Relaxed structures: HfSSe on PtSSe

In the stack, the two sheets are strained by up to about 3% to share a cell.

The stack (Hf7Pt7S14Se14), relaxed in r2SCAN+rVV10:
42
Lattice="9.6516 0 0 -4.8258 8.3586 0 0 0 23.0117" pbc="T T F"
S 4.136 0.795 7.021
S 0.69 1.991 7.021
S 6.896 3.184 7.021
S 3.447 4.38 7.021
S 0 5.572 7.022
S -3.446 6.766 7.021
S 2.756 7.96 7.021
Pt 0 0 8.226
Pt 6.204 1.193 8.226
Pt 2.757 2.389 8.226
Pt -0.689 3.582 8.228
Pt 5.516 4.776 8.226
Pt 2.068 5.97 8.228
Pt -1.378 7.165 8.227
Se 2.067 0.404 9.547
Se 4.14 6.364 9.547
Se 8.267 1.589 9.552
Se 4.828 2.786 9.559
Se 1.378 3.979 9.557
Se -2.065 5.176 9.553
Se 0.689 7.564 9.557
Se 5.826 0.968 12.995
Se -0.376 2.162 13.002
Se 3.067 3.354 12.996
Se 6.511 4.546 13.001
Se 0.309 5.742 12.997
Se 3.755 6.941 13.01
Se -2.446 8.126 13.009
Hf 0.31 0.17 14.624
Hf 3.757 1.364 14.625
Hf 7.204 2.558 14.625
Hf 1 3.752 14.627
Hf 4.447 4.947 14.625
Hf -1.759 6.14 14.626
Hf 1.688 7.335 14.626
S 7.89 0.57 16.03
S 1.689 1.762 16.029
S 5.137 2.956 16.029
S -1.068 4.151 16.029
S 2.378 5.344 16.029
S 5.825 6.537 16.029
S -0.378 7.733 16.03
